Relaxed structures from a DFT study of tricarbonyl(1,3-cyclohexadiene)ruthenium adsorbed on hydroxylated monoclinic ZrO2(-111), with 4.5 bridging OH per nm²

They can include metastable forms and reference structures, such as a clean host or a free molecule. Learned potentials proposed many of the starting structures, and made any amorphous part.

A slab (C9H20O81RuZr36), relaxed in r2SCAN+rVV10 with the first 45 atoms held:
147
Lattice="11.9703 0 0 -4.9808 11.1149 0 0 0 31" pbc="T T F"
H 0.136 2.003 5.001
H 6.455 5.707 5.001
H 0.808 9.414 5
H 7.439 2.711 5.131
H 1.79 6.416 5.131
H -3.862 10.115 5.135
O -0.314 2.757 5.399
O 6.005 6.461 5.4
O 0.357 10.167 5.4
O 7.946 3.331 5.665
O 2.297 7.037 5.664
O -3.355 10.739 5.665
O 10.665 0.424 6.316
O 5.014 4.129 6.315
O -0.636 7.834 6.316
O 4.149 0.677 6.63
O 8.146 0.699 6.563
Zr 9.684 2.355 6.648
O -1.501 4.382 6.631
O 2.496 4.404 6.561
Zr 4.033 6.059 6.648
O -3.155 8.109 6.562
O 4.819 8.087 6.63
Zr -1.617 9.764 6.647
Zr 3.741 2.632 7.046
Zr -1.91 6.337 7.046
Zr 4.411 10.042 7.046
Zr 6.226 0.108 7.101
Zr 0.575 3.813 7.1
Zr 6.894 7.518 7.101
O 1.75 2.014 7.175
O 8.07 5.719 7.178
O 2.42 9.424 7.178
Zr 0.501 0.4 7.405
Zr 6.821 4.106 7.405
Zr 1.17 7.811 7.405
O 5.89 2.14 7.743
O 0.24 5.845 7.743
O 6.559 9.55 7.743
O -0.659 2.231 8.026
O 5.661 5.936 8.027
O 0.011 9.641 8.027
O 8.57 3.07 8.241
O 2.919 6.775 8.241
O -2.731 10.48 8.24
O 3.797 3.011 8.989
O -1.853 6.719 8.987
O 4.467 10.424 8.99
O 6.688 0.196 9.321
O 1.036 3.899 9.316
O 7.353 7.608 9.317
O 0.241 0.315 9.546
O 6.561 4.019 9.546
O 0.911 7.725 9.546
Zr 5.562 2.03 9.844
Zr -0.088 5.735 9.844
Zr 6.228 9.443 9.849
O 4.248 0.463 10.011
O -1.404 4.169 10.007
O 4.914 7.873 10.013
Zr -0.283 2.34 10.169
Zr 6.036 6.046 10.169
Zr 0.387 9.751 10.172
Zr 8.62 3.56 10.259
Zr 2.968 7.26 10.263
Zr -2.68 10.966 10.26
O 9.743 1.728 10.421
O 4.091 5.429 10.418
O -1.558 9.136 10.42
Zr 8.43 0.156 10.591
Zr 2.775 3.864 10.585
Zr -2.877 7.57 10.582
O 1.779 1.873 10.882
O 8.094 5.584 10.878
O 2.445 9.284 10.887
O 7.305 1.995 11.114
O 1.651 5.697 11.111
O -3.997 9.406 11.109
O 4.541 2.881 11.442
O -1.113 6.584 11.44
O 5.205 10.288 11.448
O -0.214 2.85 12.191
O 6.091 6.535 12.197
O 0.44 10.242 12.201
O 8.994 3.678 12.392
O 3.341 7.359 12.396
O -2.302 11.072 12.395
O 8.09 0.044 12.698
O 2.447 3.751 12.69
O -3.205 7.461 12.684
Zr 1.532 1.779 13.018
Zr 7.845 5.491 13.021
Zr 2.194 9.185 13.026
O 0.266 0.179 13.239
Zr 7.764 2.089 13.311
O 6.59 3.883 13.255
Zr 2.114 5.786 13.329
O 0.935 7.585 13.258
Zr -3.54 9.498 13.319
Zr 4.601 3.26 13.382
Zr -1.054 6.968 13.378
Zr 5.262 10.669 13.397
O 9.838 1.538 13.743
Zr -1.346 3.556 13.771
O 4.188 5.218 13.799
Zr 4.969 7.243 13.788
O -1.468 8.926 13.801
O 6.512 8.893 13.836
Zr -0.679 10.949 13.793
O 5.845 1.492 13.869
O 0.187 5.194 13.859
O 3.324 1.761 14.117
O -2.33 5.473 14.119
O 3.989 9.16 14.113
O 0.377 2.54 14.764
O 6.714 6.263 14.762
O 1.065 9.969 14.77
O 8.656 3.128 15.038
O 2.987 6.836 15.032
O -2.654 10.557 15.034
H 7.221 6.87 15.312
H 1.58 10.588 15.3
H 1.919 0.218 15.437
H 0.886 3.099 15.361
H 8.204 3.875 15.447
H 2.521 7.585 15.421
H 11.398 0.524 15.57
H 9.1 1.273 16.287
C 5.832 11.035 16.262
H 5.367 8.12 16.452
C 9.529 0.36 16.688
H 7.413 9.683 16.791
C 6.374 9.926 16.995
H 3.314 8.813 17.175
C 5.479 8.76 17.34
C 4.099 9.233 17.816
C 4 10.742 17.788
O 1.777 1.7 17.926
C 0.728 1.282 18.133
H 5.961 8.138 18.096
H 8.087 0.043 18.245
Ru 10.953 0.539 18.34
H 3.895 8.875 18.826
C 10.223 2.168 19.036
O 9.755 3.133 19.438
C 6.199 10.687 19.974
O 6.311 10.044 20.914

A slab (C9H20O81RuZr36), relaxed in r2SCAN+rVV10 with the first 45 atoms held:
147
Lattice="11.9703 0 0 -4.9808 11.1149 0 0 0 31" pbc="T T F"
H 0.136 2.003 5.001
H 6.455 5.707 5.001
H 0.808 9.414 5
H 7.439 2.711 5.131
H 1.79 6.416 5.131
H -3.862 10.115 5.135
O -0.314 2.757 5.399
O 6.005 6.461 5.4
O 0.357 10.167 5.4
O 7.946 3.331 5.665
O 2.297 7.037 5.664
O -3.355 10.739 5.665
O 10.665 0.424 6.316
O 5.014 4.129 6.315
O -0.636 7.834 6.316
O 4.149 0.677 6.63
O 8.146 0.699 6.563
Zr 9.684 2.355 6.648
O -1.501 4.382 6.631
O 2.496 4.404 6.561
Zr 4.033 6.059 6.648
O -3.155 8.109 6.562
O 4.819 8.087 6.63
Zr -1.617 9.764 6.647
Zr 3.741 2.632 7.046
Zr -1.91 6.337 7.046
Zr 4.411 10.042 7.046
Zr 6.226 0.108 7.101
Zr 0.575 3.813 7.1
Zr 6.894 7.518 7.101
O 1.75 2.014 7.175
O 8.07 5.719 7.178
O 2.42 9.424 7.178
Zr 0.501 0.4 7.405
Zr 6.821 4.106 7.405
Zr 1.17 7.811 7.405
O 5.89 2.14 7.743
O 0.24 5.845 7.743
O 6.559 9.55 7.743
O -0.659 2.231 8.026
O 5.661 5.936 8.027
O 0.011 9.641 8.027
O 8.57 3.07 8.241
O 2.919 6.775 8.241
O -2.731 10.48 8.24
O 3.799 3.013 8.987
O -1.853 6.722 8.983
O 4.466 10.421 8.992
O 6.689 0.195 9.321
O 1.034 3.897 9.313
O 7.352 7.61 9.32
O 0.243 0.316 9.544
O 6.559 4.017 9.548
O 0.912 7.726 9.546
Zr 5.566 2.03 9.848
Zr -0.09 5.734 9.839
Zr 6.228 9.444 9.847
O 4.247 0.464 10.007
O -1.407 4.167 10.008
O 4.917 7.874 10.018
Zr -0.285 2.34 10.165
Zr 6.035 6.048 10.179
Zr 0.39 9.749 10.17
Zr 8.616 3.552 10.262
Zr 2.97 7.262 10.267
Zr -2.678 10.967 10.258
O 9.741 1.724 10.415
O 4.093 5.43 10.422
O -1.558 9.137 10.421
Zr 8.427 0.159 10.596
Zr 2.776 3.865 10.578
Zr -2.878 7.571 10.578
O 1.78 1.876 10.879
O 8.093 5.58 10.876
O 2.453 9.284 10.888
O 7.303 1.989 11.122
O 1.651 5.697 11.098
O -4 9.412 11.116
O 4.54 2.883 11.442
O -1.124 6.575 11.428
O 5.221 10.303 11.452
O -0.222 2.832 12.189
O 6.084 6.532 12.214
O 0.446 10.253 12.188
O 8.996 3.651 12.393
O 3.358 7.356 12.405
O -2.307 11.075 12.393
O 8.102 0.047 12.704
O 2.452 3.76 12.685
O -3.207 7.46 12.677
Zr 1.531 1.785 13.009
Zr 7.851 5.481 13.013
Zr 2.199 9.181 13.025
O 0.923 7.588 13.189
O 0.279 0.188 13.301
O 6.594 3.868 13.259
Zr 2.104 5.791 13.314
Zr -3.531 9.496 13.321
Zr 7.767 2.076 13.354
Zr 4.603 3.264 13.381
Zr -1.056 6.972 13.361
Zr 5.276 10.665 13.396
O 9.853 1.517 13.814
Zr -1.354 3.552 13.774
O 4.185 5.221 13.843
Zr 4.97 7.227 13.835
O -1.473 8.923 13.794
Zr -0.671 10.954 13.78
O 5.834 1.488 13.859
O 0.186 5.203 13.861
O 6.526 8.904 13.879
O 3.32 1.769 14.116
O -2.324 5.475 14.105
O 3.995 9.162 14.116
O 6.756 6.225 14.738
O 1.038 9.94 14.749
O 0.411 2.606 14.762
O 8.685 3.175 15.033
O 2.881 6.835 15.019
O -2.616 10.564 15.04
H 0.921 3.296 15.201
H 7.236 6.819 15.323
H 1.553 10.56 15.278
H 1.96 0.255 15.381
H 8.237 3.944 15.404
H 2.401 7.572 15.414
O 7.921 0.524 16.137
H -0.11 1.259 16.376
O 5.176 7.751 16.469
C 8.81 0.085 16.723
H -4.028 10.115 16.916
C 5.16 8.787 16.976
C -0.182 0.815 17.364
C -4.57 10.677 17.668
Ru 5.213 10.49 17.812
H 10.388 2.236 18.151
C 10.983 1.367 18.415
C 7.107 10.159 18.966
H 7.406 9.133 19.156
C 4.152 10.183 19.372
C -0.482 1.327 19.84
H 0.253 2.13 19.976
C -4.834 11.079 20.167
O 3.571 10.01 20.343
H 1.188 0.086 20.486
H 10.666 1.546 20.524
H 6.617 10.603 21.001

A slab (C9H20O81RuZr36), relaxed in r2SCAN+rVV10 with the first 45 atoms held:
147
Lattice="11.9703 0 0 -4.9808 11.1149 0 0 0 31" pbc="T T F"
H 0.136 2.003 5.001
H 6.455 5.707 5.001
H 0.808 9.414 5
H 7.439 2.711 5.131
H 1.79 6.416 5.131
H -3.862 10.115 5.135
O -0.314 2.757 5.399
O 6.005 6.461 5.4
O 0.357 10.167 5.4
O 7.946 3.331 5.665
O 2.297 7.037 5.664
O -3.355 10.739 5.665
O 10.665 0.424 6.316
O 5.014 4.129 6.315
O -0.636 7.834 6.316
O 4.149 0.677 6.63
O 8.146 0.699 6.563
Zr 9.684 2.355 6.648
O -1.501 4.382 6.631
O 2.496 4.404 6.561
Zr 4.033 6.059 6.648
O -3.155 8.109 6.562
O 4.819 8.087 6.63
Zr -1.617 9.764 6.647
Zr 3.741 2.632 7.046
Zr -1.91 6.337 7.046
Zr 4.411 10.042 7.046
Zr 6.226 0.108 7.101
Zr 0.575 3.813 7.1
Zr 6.894 7.518 7.101
O 1.75 2.014 7.175
O 8.07 5.719 7.178
O 2.42 9.424 7.178
Zr 0.501 0.4 7.405
Zr 6.821 4.106 7.405
Zr 1.17 7.811 7.405
O 5.89 2.14 7.743
O 0.24 5.845 7.743
O 6.559 9.55 7.743
O -0.659 2.231 8.026
O 5.661 5.936 8.027
O 0.011 9.641 8.027
O 8.57 3.07 8.241
O 2.919 6.775 8.241
O -2.731 10.48 8.24
O 3.796 3.014 8.99
O -1.853 6.716 8.988
O 4.468 10.424 8.987
O 6.683 0.198 9.318
O 1.037 3.901 9.32
O 7.355 7.605 9.316
O 0.241 0.315 9.546
O 6.561 4.02 9.546
O 0.911 7.724 9.546
Zr 5.558 2.033 9.848
Zr -0.088 5.735 9.844
Zr 6.232 9.44 9.845
O 4.245 0.464 10.013
O -1.403 4.168 10.011
O 4.915 7.874 10.007
Zr -0.282 2.341 10.172
Zr 6.037 6.045 10.169
Zr 0.385 9.751 10.169
Zr 8.62 3.557 10.261
Zr 2.97 7.265 10.259
Zr -2.683 10.965 10.263
O 9.743 1.726 10.42
O 4.092 5.433 10.421
O -1.56 9.134 10.417
Zr 8.424 0.16 10.582
Zr 2.779 3.861 10.591
Zr -2.876 7.569 10.585
O 1.775 1.874 10.887
O 8.098 5.579 10.882
O 2.444 9.289 10.879
O 7.304 1.997 11.109
O 1.654 5.7 11.114
O -4 9.402 11.111
O 4.535 2.879 11.448
O -1.109 6.586 11.442
O 5.207 10.289 11.44
O -0.23 2.832 12.2
O 6.105 6.555 12.192
O 0.44 10.239 12.196
O 8.998 3.662 12.396
O 3.343 7.383 12.392
O -2.309 11.064 12.395
O 8.096 0.051 12.684
O 2.44 3.75 12.698
O -3.203 7.456 12.69
Zr 1.524 1.776 13.026
Zr 7.852 5.484 13.019
Zr 2.194 9.196 13.021
O 6.585 3.885 13.239
O 0.265 0.175 13.259
Zr 7.76 2.087 13.319
Zr 2.113 5.794 13.312
O 0.939 7.588 13.255
Zr -3.537 9.491 13.329
Zr 4.592 3.26 13.396
Zr -1.049 6.965 13.382
Zr 5.266 10.674 13.378
O 4.187 5.243 13.746
O 5.842 1.483 13.835
O 9.833 1.516 13.801
Zr -1.349 3.539 13.793
Zr 4.974 7.261 13.771
O -1.462 8.923 13.798
Zr -0.682 10.948 13.788
O 0.195 5.197 13.868
O 6.507 8.899 13.86
O 3.319 1.751 14.113
O -2.327 5.465 14.117
O 3.99 9.178 14.119
O 0.395 2.56 14.77
O 6.697 6.245 14.765
O 1.063 9.969 14.762
O 8.645 3.146 15.034
O 3.005 6.835 15.038
O -2.663 10.54 15.031
H 0.909 3.182 15.297
H 1.57 10.577 15.311
H 1.853 0.174 15.423
H 8.24 3.92 15.442
H 7.205 6.811 15.356
H 2.553 7.583 15.446
H 5.785 4.189 15.576
C 5.178 3.607 16.268
H 3.518 5.027 16.298
H 4.6 0.704 16.447
C 3.913 4.098 16.696
H 6.703 2.19 16.791
C 5.673 2.473 16.995
H 2.572 1.49 17.148
C 4.733 1.342 17.334
C 3.369 1.868 17.801
C 3.333 3.38 17.79
O 8.189 5.238 17.966
H 5.185 0.702 18.094
H 2.458 3.83 18.249
C 7.12 4.868 18.16
Ru 5.341 4.204 18.351
H 3.139 1.507 18.805
C 4.681 5.861 19.053
O 4.254 6.843 19.459
C 5.514 3.218 19.98
O 5.589 2.565 20.916

A slab (C9H20O81RuZr36), relaxed in r2SCAN+rVV10 with the first 45 atoms held:
147
Lattice="11.9703 0 0 -4.9808 11.1149 0 0 0 31" pbc="T T F"
H 0.136 2.003 5.001
H 6.455 5.707 5.001
H 0.808 9.414 5
H 7.439 2.711 5.131
H 1.79 6.416 5.131
H -3.862 10.115 5.135
O -0.314 2.757 5.399
O 6.005 6.461 5.4
O 0.357 10.167 5.4
O 7.946 3.331 5.665
O 2.297 7.037 5.664
O -3.355 10.739 5.665
O 10.665 0.424 6.316
O 5.014 4.129 6.315
O -0.636 7.834 6.316
O 4.149 0.677 6.63
O 8.146 0.699 6.563
Zr 9.684 2.355 6.648
O -1.501 4.382 6.631
O 2.496 4.404 6.561
Zr 4.033 6.059 6.648
O -3.155 8.109 6.562
O 4.819 8.087 6.63
Zr -1.617 9.764 6.647
Zr 3.741 2.632 7.046
Zr -1.91 6.337 7.046
Zr 4.411 10.042 7.046
Zr 6.226 0.108 7.101
Zr 0.575 3.813 7.1
Zr 6.894 7.518 7.101
O 1.75 2.014 7.175
O 8.07 5.719 7.178
O 2.42 9.424 7.178
Zr 0.501 0.4 7.405
Zr 6.821 4.106 7.405
Zr 1.17 7.811 7.405
O 5.89 2.14 7.743
O 0.24 5.845 7.743
O 6.559 9.55 7.743
O -0.659 2.231 8.026
O 5.661 5.936 8.027
O 0.011 9.641 8.027
O 8.57 3.07 8.241
O 2.919 6.775 8.241
O -2.731 10.48 8.24
O 3.796 3.012 8.989
O -1.855 6.716 8.988
O 4.467 10.422 8.989
O 6.686 0.197 9.319
O 1.036 3.9 9.318
O 7.354 7.606 9.318
O 0.242 0.315 9.546
O 6.561 4.019 9.546
O 0.91 7.724 9.546
Zr 5.561 2.031 9.847
Zr -0.089 5.734 9.844
Zr 6.231 9.441 9.846
O 4.246 0.464 10.013
O -1.404 4.168 10.012
O 4.915 7.874 10.012
Zr -0.283 2.34 10.171
Zr 6.036 6.045 10.169
Zr 0.387 9.749 10.168
Zr 8.62 3.555 10.262
Zr 2.968 7.262 10.261
Zr -2.681 10.966 10.262
O 9.742 1.725 10.419
O 4.091 5.432 10.418
O -1.56 9.135 10.418
Zr 8.425 0.158 10.587
Zr 2.776 3.863 10.588
Zr -2.877 7.569 10.586
O 1.777 1.875 10.887
O 8.095 5.578 10.885
O 2.446 9.285 10.882
O 7.303 1.995 11.117
O 1.651 5.697 11.112
O -4 9.405 11.113
O 4.543 2.888 11.444
O -1.114 6.584 11.439
O 5.212 10.291 11.445
O -0.227 2.833 12.198
O 6.096 6.539 12.194
O 0.441 10.238 12.192
O 8.991 3.659 12.395
O 3.343 7.368 12.394
O -2.308 11.069 12.395
O 8.097 0.046 12.69
O 2.444 3.753 12.695
O -3.21 7.458 12.69
Zr 1.525 1.778 13.025
Zr 7.846 5.482 13.021
Zr 2.192 9.19 13.025
O 0.938 7.581 13.247
O 0.268 0.177 13.267
Zr 7.771 2.079 13.329
O 6.591 3.881 13.292
Zr 2.112 5.79 13.323
Zr -3.533 9.496 13.327
Zr 4.595 3.262 13.389
Zr -1.051 6.966 13.377
Zr 5.267 10.669 13.385
O 5.84 1.475 13.833
O 9.838 1.515 13.797
Zr -1.35 3.545 13.791
O 4.19 5.231 13.78
Zr 4.965 7.248 13.78
O -1.466 8.922 13.791
Zr -0.674 10.949 13.783
O 0.193 5.196 13.872
O 6.515 8.9 13.874
O 3.322 1.759 14.116
O -2.326 5.471 14.111
O 3.992 9.167 14.115
O 0.393 2.566 14.769
O 6.719 6.286 14.773
O 1.049 9.955 14.753
O 8.676 3.159 15.027
O 2.999 6.834 15.037
O -2.643 10.547 15.036
H 7.227 6.975 15.218
H 0.898 3.209 15.278
H 1.582 10.537 15.309
H 1.885 0.189 15.428
H 8.232 3.919 15.421
H 2.546 7.585 15.438
H 5.436 2.884 15.677
H 4.128 3.98 16.209
O 7.782 0.582 16.422
C 4.921 3.301 16.551
H 6.444 4.868 16.746
H 4.475 1.194 16.845
C 7.594 1.4 17.211
C 5.952 4.091 17.324
C 4.356 2.141 17.378
H 3.277 2.264 17.531
O 9.695 4.384 18.183
C 8.764 3.741 18.36
Ru 7.176 2.686 18.54
C 5.045 2.056 18.724
C 5.747 4.354 18.718
H 6.041 5.281 19.195
H 4.829 1.163 19.302
C 5.268 3.258 19.471
C 7.832 1.711 20.055
H 5.187 3.31 20.55
O 8.203 1.113 20.959
